Relaxed surfaces of CTa5N4 (P-6m2)

Miller indices refer to the conventional cell with roughly a = 3.0 Å, c = 14.4 Å. A slab's termination, or an adsorbate's site, needn't be the most stable one. Unless it was free, the lattice is the bulk crystal's, which may come from another functional.

A (10-10) slab (5 C, 20 N and 25 Ta atoms), relaxed in r2SCAN with the first 20 atoms held:
50
Lattice="2.9577 0 0 0 14.3898 0 0 0 25.9995" pbc="T T F"
C 0 0 10.865
N 0 2.913 10.865
N 0 5.761 10.865
N 0 8.628 10.865
N 0 11.477 10.865
Ta 0 1.419 12.573
Ta 0 4.316 12.573
Ta 0 7.195 12.573
Ta 0 10.074 12.573
Ta 0 12.97 12.573
C 1.479 0 13.427
N 1.479 2.913 13.427
N 1.479 5.761 13.427
N 1.479 8.628 13.427
N 1.479 11.477 13.427
Ta 1.479 1.419 15.134
Ta 1.479 4.316 15.134
Ta 1.479 7.195 15.134
Ta 1.479 10.074 15.134
Ta 1.479 12.97 15.134
Ta 0 1.521 7.508
Ta 0 4.37 7.483
Ta 0 7.195 7.497
Ta 0 10.02 7.483
Ta 0 12.869 7.508
C 1.479 0 7.705
N 1.479 2.979 8.34
N 1.479 11.411 8.34
N 1.479 5.773 8.352
N 1.479 8.617 8.352
Ta 1.479 1.463 10.003
Ta 1.479 4.338 10.024
Ta 1.479 7.195 10.024
Ta 1.479 10.051 10.024
Ta 1.479 12.927 10.003
N 0 2.929 15.984
N 0 5.762 15.972
N 0 8.628 15.972
N 0 11.46 15.984
C 0 0 16.06
Ta 0 4.33 17.742
Ta 0 7.195 17.72
Ta 0 10.059 17.742
Ta 0 1.439 17.814
Ta 0 12.951 17.814
N 1.479 2.942 18.341
N 1.479 5.766 18.322
N 1.479 8.624 18.322
N 1.479 11.448 18.341
C 1.479 0 18.362

A (10-11) slab (5 C, 20 N and 25 Ta atoms), relaxed in r2SCAN with the first 20 atoms held:
50
Lattice="2.9577 0 0 1.4788 14.616 0 0 0 27.5931" pbc="T T F"
Ta 1.479 12.321 11.488
N 2.958 7.896 11.568
Ta 2.958 0.5 11.986
N 2.958 10.701 12.067
Ta 2.958 3.351 12.494
C 2.958 13.569 12.578
Ta 2.958 6.186 12.998
N 1.479 1.821 13.088
Ta 2.958 9.02 13.503
N 1.479 4.625 13.587
Ta 2.958 11.872 14.01
N 1.479 7.447 14.09
Ta 1.479 0.051 14.508
N 1.479 10.252 14.589
Ta 1.479 2.902 15.015
C 1.479 13.12 15.1
Ta 1.479 5.737 15.52
N 2.958 1.372 15.61
Ta 1.479 8.571 16.024
N 2.958 4.176 16.109
Ta 2.958 4.14 7.637
Ta 2.958 7.045 8.013
N 1.479 2.782 8.153
Ta 2.958 9.861 8.483
N 1.479 5.506 8.574
Ta 2.958 12.671 9.013
N 1.479 8.311 9.091
Ta 1.479 1.06 9.434
C 1.479 14.121 9.528
N 1.479 11.092 9.573
Ta 1.479 3.841 10.037
Ta 1.479 6.643 10.497
N 2.958 2.279 10.591
Ta 1.479 9.458 10.988
N 2.958 5.091 11.095
Ta 1.479 11.417 16.548
N 2.958 7.001 16.602
Ta 1.479 14.237 17.009
N 2.958 9.8 17.108
Ta 2.958 2.466 17.595
C 2.958 12.64 17.672
N 1.479 0.867 18.118
Ta 2.958 5.286 18.067
N 1.479 3.74 18.415
Ta 2.958 8.107 18.577
N 1.479 6.579 18.912
Ta 2.958 10.928 19.131
N 1.479 9.399 19.427
Ta 2.958 13.718 19.49
C 1.479 12.401 19.976

A (20-21) slab (9 C, 36 N and 45 Ta atoms), relaxed in r2SCAN with the first 36 atoms held:
90
Lattice="2.9577 0 0 1.4788 28.8933 0 0 0 26.8488" pbc="T T F"
N 2.958 8.292 11.234
Ta 1.479 18.405 11.277
N 2.958 11.129 11.487
Ta 1.479 21.273 11.532
C 2.958 14.03 11.745
Ta 1.479 24.14 11.787
N 2.958 16.932 12.003
Ta 1.479 27.025 12.044
Ta 2.958 0.96 12.296
N 2.958 19.769 12.256
N 2.958 22.625 12.51
Ta 2.958 3.845 12.553
Ta 2.958 6.712 12.808
N 2.958 25.462 12.762
C 2.958 28.363 13.021
Ta 2.958 9.58 13.063
N 1.479 2.372 13.279
Ta 2.958 12.465 13.32
N 1.479 5.209 13.531
Ta 2.958 15.293 13.572
N 1.479 8.065 13.785
Ta 2.958 18.178 13.828
N 1.479 10.902 14.038
Ta 2.958 21.046 14.084
C 1.479 13.803 14.296
Ta 2.958 23.913 14.339
N 1.479 16.705 14.554
Ta 2.958 26.798 14.596
Ta 1.479 0.732 14.847
N 1.479 19.542 14.807
Ta 1.479 3.618 15.104
N 1.479 22.398 15.061
N 1.479 25.235 15.314
Ta 1.479 6.485 15.359
Ta 1.479 9.353 15.614
C 1.479 28.136 15.572
Ta 2.958 4.196 7.644
Ta 2.958 7.119 7.767
Ta 2.958 9.96 7.985
N 1.479 2.89 8.281
Ta 2.958 12.799 8.257
N 1.479 5.638 8.458
Ta 2.958 15.829 8.529
C 1.479 14.295 8.595
N 1.479 8.475 8.728
Ta 2.958 18.682 8.752
N 1.479 11.274 8.961
Ta 2.958 21.504 9.012
Ta 2.958 24.32 9.248
N 1.479 17.212 9.478
Ta 2.958 27.161 9.548
Ta 1.479 1.291 9.705
N 1.479 19.999 9.743
C 1.479 28.648 9.946
N 1.479 22.846 10.003
Ta 1.479 4.113 10.062
N 1.479 25.645 10.237
Ta 1.479 6.941 10.276
Ta 1.479 9.781 10.519
N 2.958 2.604 10.753
Ta 1.479 12.648 10.752
N 2.958 5.451 11.008
Ta 1.479 15.557 11.013
N 2.958 2.156 15.825
Ta 1.479 12.234 15.887
N 2.958 4.983 16.069
Ta 1.479 15.083 16.099
N 2.958 7.844 16.324
Ta 1.479 17.97 16.436
N 2.958 10.673 16.586
Ta 1.479 20.819 16.662
C 2.958 13.552 16.902
Ta 1.479 23.67 16.934
N 2.958 16.421 17.1
N 2.958 19.305 17.142
Ta 1.479 26.538 17.228
N 2.958 22.171 17.395
Ta 2.958 0.525 17.487
Ta 2.958 3.405 17.706
N 2.958 24.993 17.656
Ta 2.958 6.261 17.937
C 2.958 27.935 17.876
N 1.479 1.972 18.174
Ta 2.958 9.114 18.203
N 1.479 4.786 18.412
Ta 2.958 11.977 18.504
Ta 2.958 14.789 18.618
N 1.479 7.638 18.665
N 1.479 10.482 18.93
C 1.479 13.518 19.214

A (10-12) slab (5 C, 20 N and 25 Ta atoms), relaxed in r2SCAN with the first 20 atoms held:
50
Lattice="2.9577 0 0 0 15.2744 0 0 0 26.803" pbc="T T F"
N 0 4.282 11.152
Ta 0 14.893 11.305
C 1.479 13.27 11.633
Ta 1.479 8.631 11.794
N 0 6.983 12.114
Ta 0 2.348 12.276
N 1.479 0.74 12.61
Ta 1.479 11.36 12.766
N 0 9.667 13.069
Ta 0 5.06 13.242
N 1.479 3.423 13.565
Ta 1.479 14.034 13.718
C 0 12.411 14.046
Ta 0 7.772 14.207
N 1.479 6.124 14.527
Ta 1.479 1.489 14.689
N 0 15.155 15.023
Ta 0 10.501 15.179
N 1.479 8.808 15.482
Ta 1.479 4.201 15.655
Ta 0 3.884 7.611
N 1.479 2.473 7.885
Ta 1.479 12.783 8.038
N 0 11.365 8.339
Ta 0 6.715 8.453
N 1.479 5.1 8.754
Ta 1.479 0.5 8.877
C 0 14.178 8.899
Ta 0 9.489 9.338
N 1.479 7.837 9.698
Ta 1.479 3.203 9.92
N 0 1.567 10.208
Ta 0 12.19 10.373
N 1.479 10.487 10.652
Ta 1.479 5.923 10.836
N 0 2.563 15.969
Ta 0 13.202 16.121
C 1.479 11.522 16.493
Ta 1.479 6.93 16.58
N 0 5.275 16.9
Ta 0 0.626 17.146
N 1.479 14.259 17.416
Ta 1.479 9.628 17.694
N 0 7.887 17.876
Ta 0 3.318 18.081
N 1.479 1.773 18.184
Ta 1.479 12.312 18.46
C 0 10.867 18.687
Ta 0 6.044 18.89
N 1.479 4.531 19.092

A (20-23) slab (9 C, 36 N and 45 Ta atoms), relaxed in r2SCAN with the first 36 atoms held:
90
Lattice="2.9577 0 0 1.4788 29.7877 0 0 0 26.9852" pbc="T T F"
Ta 1.479 9.072 11.41
N 2.958 25.431 11.36
N 1.479 16.497 11.625
Ta 2.958 0.05 11.652
N 2.958 7.455 11.862
Ta 2.958 20.854 11.905
C 2.958 28.246 12.111
Ta 1.479 11.871 12.157
Ta 2.958 2.848 12.399
N 1.479 19.249 12.36
N 2.958 10.207 12.597
Ta 2.958 23.636 12.647
N 1.479 1.273 12.862
Ta 1.479 14.613 12.89
Ta 2.958 5.63 13.142
N 1.479 22.019 13.099
C 2.958 13.022 13.348
Ta 2.958 26.434 13.395
N 1.479 4.025 13.597
Ta 1.479 17.412 13.637
N 1.479 24.771 13.834
Ta 2.958 8.411 13.885
N 2.958 15.836 14.1
Ta 2.958 29.177 14.127
N 1.479 6.795 14.337
Ta 1.479 20.193 14.379
Ta 2.958 11.21 14.632
C 1.479 27.585 14.586
N 2.958 18.588 14.835
Ta 1.479 2.187 14.874
N 1.479 9.546 15.072
Ta 1.479 22.975 15.122
N 2.958 0.612 15.337
Ta 2.958 13.952 15.364
Ta 1.479 4.969 15.617
N 2.958 21.358 15.574
Ta 2.958 4.004 7.634
N 1.479 2.617 8.022
Ta 2.958 6.891 8.249
Ta 2.958 27.479 8.561
N 1.479 5.303 8.673
Ta 1.479 18.606 8.845
Ta 2.958 9.666 8.941
N 1.479 26.092 8.978
Ta 1.479 0.738 9.162
N 2.958 17.211 9.243
C 1.479 28.936 9.313
N 1.479 8.066 9.431
Ta 1.479 21.48 9.466
Ta 2.958 12.421 9.715
N 2.958 19.892 9.893
Ta 1.479 3.512 9.991
N 1.479 10.81 10.141
Ta 1.479 24.309 10.128
N 2.958 1.903 10.405
C 1.479 13.816 10.375
Ta 2.958 15.379 10.384
N 2.958 22.688 10.622
Ta 1.479 6.287 10.689
Ta 1.479 27.079 10.938
N 2.958 4.687 11.151
Ta 2.958 18.102 11.214
C 1.479 12.32 15.862
Ta 1.479 25.764 15.885
N 2.958 3.36 16.063
Ta 2.958 16.757 16.168
Ta 1.479 7.76 16.316
N 2.958 24.105 16.305
N 1.479 15.11 16.558
Ta 1.479 28.529 16.582
N 2.958 6.137 16.772
Ta 2.958 19.529 16.881
N 1.479 17.951 17.098
C 2.958 26.886 17.111
Ta 1.479 10.533 17.21
Ta 2.958 1.516 17.393
N 2.958 8.816 17.534
Ta 2.958 22.296 17.627
Ta 1.479 13.268 17.764
N 1.479 20.741 17.836
N 2.958 29.691 17.79
Ta 2.958 4.277 18.105
C 2.958 11.846 18.099
N 1.479 2.747 18.332
Ta 2.958 25.059 18.422
N 1.479 23.512 18.588
Ta 2.958 7.059 18.691
N 1.479 5.57 19.015
Ta 2.958 27.808 19.011
C 1.479 26.454 19.389

A (10-13) slab (5 C, 20 N and 25 Ta atoms), relaxed in r2SCAN with the first 18 atoms held:
50
Lattice="2.9577 0 0 1.4788 16.313 0 0 0 25.8206" pbc="T T F"
N 2.958 6.002 11.138
Ta 1.479 7.68 11.066
Ta 2.958 13.945 11.508
C 1.479 12.291 11.592
N 1.479 2.267 12.047
Ta 2.958 3.934 11.969
Ta 1.479 10.235 12.43
N 2.958 8.515 12.48
Ta 1.479 0.187 12.872
N 1.479 14.861 12.965
Ta 2.958 6.473 13.325
N 1.479 4.796 13.397
Ta 1.479 12.739 13.767
C 2.958 11.085 13.852
Ta 1.479 2.727 14.228
N 2.958 1.06 14.306
N 1.479 7.308 14.739
Ta 2.958 9.028 14.689
Ta 2.958 6.088 7.567
N 1.479 4.653 7.662
Ta 1.479 12.33 7.971
N 2.958 10.871 8.06
Ta 1.479 2.52 8.434
N 2.958 1.06 8.504
N 1.479 7.186 8.843
Ta 2.958 8.853 8.772
C 2.958 13.602 9.012
Ta 1.479 15.184 9.223
N 2.958 3.444 9.822
Ta 1.479 5.115 9.764
N 1.479 9.671 10.206
Ta 2.958 11.401 10.188
Ta 2.958 1.394 10.633
N 2.958 16.044 10.687
Ta 1.479 15.317 15.115
N 2.958 13.669 15.251
Ta 1.479 5.285 15.547
N 2.958 3.592 15.624
Ta 2.958 11.565 16.024
C 1.479 9.847 16.141
Ta 2.958 1.504 16.538
N 2.958 16.132 16.521
N 2.958 6.042 16.967
Ta 1.479 7.796 17.052
Ta 2.958 14.116 17.31
N 1.479 12.459 17.432
N 1.479 2.524 17.678
Ta 2.958 4.085 17.714
C 2.958 8.88 18.215
Ta 1.479 10.343 18.197

A (20-25) slab (9 C, 36 N and 45 Ta atoms), relaxed in r2SCAN with the first 40 atoms held:
90
Lattice="2.9577 0 0 1.4788 31.5005 0 0 0 25.6262" pbc="T T F"
Ta 2.958 1.86 10.96
Ta 1.479 8.162 10.961
Ta 2.958 14.443 10.953
Ta 1.479 20.762 10.961
Ta 2.958 27.08 10.969
N 1.479 25.368 11.141
N 1.479 0.232 11.17
N 2.958 6.495 11.153
C 1.479 12.8 11.156
N 2.958 19.105 11.158
Ta 2.958 4.491 12.131
Ta 1.479 10.809 12.139
Ta 2.958 17.09 12.13
Ta 1.479 23.392 12.131
Ta 2.958 29.673 12.123
N 1.479 2.834 12.328
N 2.958 9.097 12.312
N 1.479 15.461 12.34
N 2.958 21.724 12.324
C 1.479 28.029 12.326
Ta 1.479 0.819 13.3
Ta 2.958 7.121 13.301
Ta 1.479 13.402 13.293
Ta 2.958 19.72 13.301
Ta 1.479 26.038 13.309
N 1.479 5.453 13.494
C 2.958 11.758 13.496
N 1.479 18.063 13.498
N 2.958 24.326 13.482
N 1.479 30.691 13.51
Ta 1.479 3.449 14.471
Ta 2.958 9.767 14.479
Ta 1.479 16.048 14.47
Ta 2.958 22.351 14.471
Ta 1.479 28.632 14.463
N 2.958 1.792 14.668
N 1.479 8.055 14.652
N 2.958 14.42 14.68
N 1.479 20.683 14.664
C 2.958 26.988 14.666
Ta 1.479 12.568 7.535
Ta 2.958 6.327 7.583
Ta 2.958 18.978 7.596
N 2.958 11.121 7.734
N 1.479 4.905 7.777
N 1.479 17.549 7.76
C 2.958 13.907 8.483
Ta 2.958 9.166 8.59
Ta 1.479 15.498 8.599
Ta 1.479 2.835 8.692
Ta 2.958 21.75 8.653
Ta 1.479 27.84 8.689
N 1.479 7.511 8.779
N 1.479 20.106 8.824
N 2.958 1.374 8.872
N 2.958 26.4 8.886
C 2.958 29.173 9.647
Ta 2.958 24.45 9.747
Ta 1.479 5.512 9.844
Ta 2.958 11.81 9.818
Ta 1.479 18.12 9.846
Ta 1.479 30.758 9.755
N 2.958 3.849 10.016
N 1.479 10.086 9.961
N 2.958 16.468 10.006
N 1.479 22.765 9.99
Ta 1.479 6.099 15.603
Ta 2.958 12.388 15.625
Ta 1.479 18.657 15.697
Ta 2.958 24.978 15.744
Ta 1.479 31.265 15.685
N 2.958 4.424 15.797
N 2.958 16.97 15.803
N 1.479 23.214 15.816
N 2.958 29.606 15.829
C 1.479 10.685 15.868
Ta 2.958 15.017 16.733
Ta 1.479 21.305 16.709
Ta 2.958 27.591 16.715
N 1.479 0.828 16.808
Ta 2.958 2.38 16.823
N 2.958 19.747 16.771
C 1.479 26.133 16.817
Ta 1.479 8.705 16.922
N 2.958 6.954 16.967
N 1.479 13.377 16.967
Ta 2.958 5.038 17.84
N 1.479 3.512 17.923
Ta 1.479 11.326 17.884
C 2.958 9.869 18.007

A (21-30) slab (11 C, 44 N and 55 Ta atoms), relaxed in r2SCAN with the first 40 atoms held:
110
Lattice="7.8253 0 0 0 14.3898 0 0 0 24.904" pbc="T T F"
C 1.118 0 10.677
N 1.118 2.913 10.677
N 1.118 5.761 10.677
N 1.118 8.628 10.677
N 1.118 11.477 10.677
Ta 4.472 1.419 11.322
Ta 4.472 4.316 11.322
Ta 4.472 7.195 11.322
Ta 4.472 10.074 11.322
Ta 4.472 12.97 11.322
C 6.148 0 11.645
N 6.148 2.913 11.645
N 6.148 5.761 11.645
N 6.148 8.628 11.645
N 6.148 11.477 11.645
Ta 1.677 1.419 12.291
Ta 1.677 4.316 12.291
Ta 1.677 7.195 12.291
Ta 1.677 10.074 12.291
Ta 1.677 12.97 12.291
C 3.354 0 12.613
N 3.354 2.913 12.613
N 3.354 5.761 12.613
N 3.354 8.628 12.613
N 3.354 11.477 12.613
Ta 6.707 1.419 13.259
Ta 6.707 4.316 13.259
Ta 6.707 7.195 13.259
Ta 6.707 10.074 13.259
Ta 6.707 12.97 13.259
C 0.559 0 13.581
N 0.559 2.913 13.581
N 0.559 5.761 13.581
N 0.559 8.628 13.581
N 0.559 11.477 13.581
Ta 3.913 1.419 14.227
Ta 3.913 4.316 14.227
Ta 3.913 7.195 14.227
Ta 3.913 10.074 14.227
Ta 3.913 12.97 14.227
Ta 0.093 1.471 7.547
Ta 0.093 12.919 7.547
Ta 7.811 4.347 7.614
Ta 0.001 7.195 7.634
Ta 7.811 10.043 7.614
C 1.497 0 7.822
N 1.46 2.94 7.918
N 1.459 5.769 7.905
N 1.459 8.621 7.905
N 1.46 11.449 7.918
C 6.62 0 8.498
Ta 5.085 1.477 8.487
Ta 5.091 4.355 8.459
Ta 5.082 7.195 8.457
Ta 5.091 10.035 8.459
Ta 5.085 12.913 8.487
N 6.68 2.943 8.787
N 6.692 5.771 8.84
N 6.692 8.619 8.84
N 6.68 11.447 8.787
Ta 2.206 1.432 9.337
Ta 2.215 7.195 9.346
Ta 2.206 12.957 9.337
Ta 2.198 4.333 9.35
Ta 2.198 10.057 9.35
C 3.916 0 9.554
N 3.908 2.93 9.65
N 3.904 5.764 9.684
N 3.904 8.626 9.684
N 3.908 11.459 9.65
Ta 7.261 1.449 10.352
Ta 7.262 4.326 10.399
Ta 7.263 7.195 10.401
Ta 7.262 10.064 10.399
Ta 7.261 12.941 10.352
N 5.591 2.921 14.53
N 5.592 5.762 14.517
N 5.592 8.627 14.517
N 5.591 11.469 14.53
C 5.609 0 14.598
Ta 1.064 4.326 15.202
Ta 1.074 7.195 15.204
Ta 1.064 10.064 15.202
Ta 1.082 1.426 15.258
Ta 1.082 12.963 15.258
N 2.771 5.766 15.531
N 2.771 8.624 15.531
C 2.791 0 15.643
N 2.774 2.933 15.572
N 2.774 11.457 15.572
Ta 6.211 4.338 16.137
Ta 6.211 7.195 16.137
Ta 6.211 10.052 16.137
Ta 6.209 1.443 16.222
Ta 6.209 12.947 16.222
C 7.774 0 16.329
N 7.762 2.942 16.275
N 7.764 5.775 16.275
N 7.764 8.615 16.275
N 7.762 11.448 16.275
Ta 3.549 4.374 17.037
Ta 3.528 7.195 17.038
Ta 3.549 10.016 17.037
Ta 3.583 1.473 17.08
Ta 3.583 12.917 17.08
N 4.971 2.954 17.247
N 4.996 5.778 17.217
N 4.996 8.612 17.217
N 4.971 11.436 17.247
C 4.961 0 17.367
